Relaxed structures: GaAs0.875P0.125/AlAs0.6875P0.3125 on AlAs0.6875P0.3125(001)

Each layer is strained to the substrate's lattice, and an alloy is one quasirandom cell.

Bulk GaAs0.875P0.125, strained in its (001) plane (GaAs0.875P0.125), relaxed in r2SCAN+rVV10:
{"group": "C2", "cell": {"a": 11.204, "b": 11.204, "c": 11.283, "beta": 90.0}, "sites": [["As", "4c", 0.124, 0.6251, 0.6261], ["As", "4c", 0.1248, 0.874, 0.3738], ["As", "4c", 0.1249, 0.3759, 0.8761], ["As", "4c", 0.1252, 0.376, 0.374], ["As", "4c", 0.1252, 0.8741, 0.8761], ["As", "4c", 0.126, 0.1252, 0.1239], ["As", "4c", 0.126, 0.1248, 0.6261], ["Ga", "2a", 0, 0.5055, 0], ["Ga", "2a", 0, 0.9998, 0], ["Ga", "2b", 0, 0.5, 0.5], ["Ga", "2b", 0, 0.999, 0.5], ["Ga", "4c", 0.0004, 0.2506, 0.2492], ["Ga", "4c", 0.0027, 0.7472, 0.2463], ["Ga", "4c", 0.2466, 0.5024, 0.2456], ["Ga", "4c", 0.2471, 0.7473, 0.0035], ["Ga", "4c", 0.2495, 0.7504, 0.5007], ["Ga", "4c", 0.2499, 0.4999, 0.7501], ["P", "4c", 0.1239, 0.6249, 0.1238]]}

A superlattice of the two layers (24 Al, 39 As, 24 Ga and 9 P atoms), relaxed in r2SCAN:
96
Lattice="7.9224 0 0 0 7.9224 0 0 0 33.7214" pbc="T T T"
Ga 3.965 0.005 0.706
Ga 7.92 0.002 0.697
Ga 4.017 3.957 0.725
Ga 7.868 3.959 0.718
As 1.977 0.004 2.112
As 5.946 0.004 2.118
As 1.978 3.957 2.09
P 5.945 3.958 2.111
Ga 1.974 1.987 3.523
Ga 5.948 2.026 3.494
Ga 1.979 5.936 3.512
Ga 5.944 5.897 3.482
As 3.967 1.989 4.919
As 7.916 1.989 4.944
As 3.968 5.933 4.914
As 7.916 5.932 4.921
Ga 3.96 3.962 6.341
Ga 3.966 7.921 6.329
Ga 7.915 7.91 6.349
Ga 0 3.973 6.363
As 1.99 3.97 7.768
As 5.931 3.97 7.768
As 1.989 7.912 7.767
As 5.931 7.912 7.767
Ga 1.983 1.987 9.175
Ga 5.938 1.981 9.167
Ga 2.027 5.933 9.213
Ga 5.895 5.94 9.204
As 3.966 1.989 10.589
As 7.916 1.99 10.587
P 3.967 5.931 10.587
As 7.916 5.932 10.583
Ga 3.963 7.875 11.941
Ga 3.999 4.006 11.987
Ga 7.881 3.965 12.023
Ga 7.921 7.919 11.981
As 1.988 3.97 13.394
P 5.931 3.971 13.374
As 1.991 7.913 13.375
As 5.931 7.915 13.373
Ga 5.931 2.026 14.739
Ga 1.991 1.972 14.795
Ga 5.94 5.899 14.755
Ga 1.981 5.951 14.811
As 3.979 1.977 16.205
As 7.904 1.977 16.183
As 3.979 5.946 16.211
As 7.904 5.946 16.205
Al 4.012 0.002 17.641
Al 7.871 0.006 17.631
Al 3.965 3.96 17.612
Al 7.919 3.956 17.602
As 1.977 0.004 19.019
P 5.946 0.004 19.027
As 1.977 3.957 19.022
As 5.946 3.957 19.027
Al 5.944 1.939 20.41
Al 1.975 5.938 20.442
Al 5.948 5.983 20.399
Al 1.979 1.985 20.453
As 3.976 5.939 21.833
As 3.976 1.984 21.856
As 7.908 1.984 21.861
As 7.908 5.939 21.856
Al 7.92 -0.001 23.272
Al 4.01 3.973 23.283
Al 7.874 3.963 23.3
Al 3.964 7.912 23.254
As 1.989 3.971 24.675
P 5.933 3.972 24.679
As 1.99 7.912 24.679
As 5.934 7.914 24.681
Al 5.9 2.022 26.039
Al 2.025 1.978 26.082
Al 1.984 5.945 26.119
Al 5.939 5.902 26.075
P 3.977 1.98 27.434
As 7.909 1.979 27.431
P 3.976 5.943 27.431
P 7.908 5.944 27.429
Al 3.965 3.964 28.753
Al 7.92 4.004 28.79
Al 4.007 7.919 28.778
Al 7.877 7.88 28.814
As 1.991 3.969 30.186
As 5.932 3.969 30.19
As 1.99 7.915 30.185
P 5.932 7.914 30.179
Al 5.941 1.935 31.554
Al 1.982 1.985 31.603
Al 1.989 5.938 31.618
Al 5.933 5.986 31.568
As 3.978 1.981 33.002
As 7.905 1.981 32.997
As 3.978 5.942 33.021
As 7.906 5.941 33.003
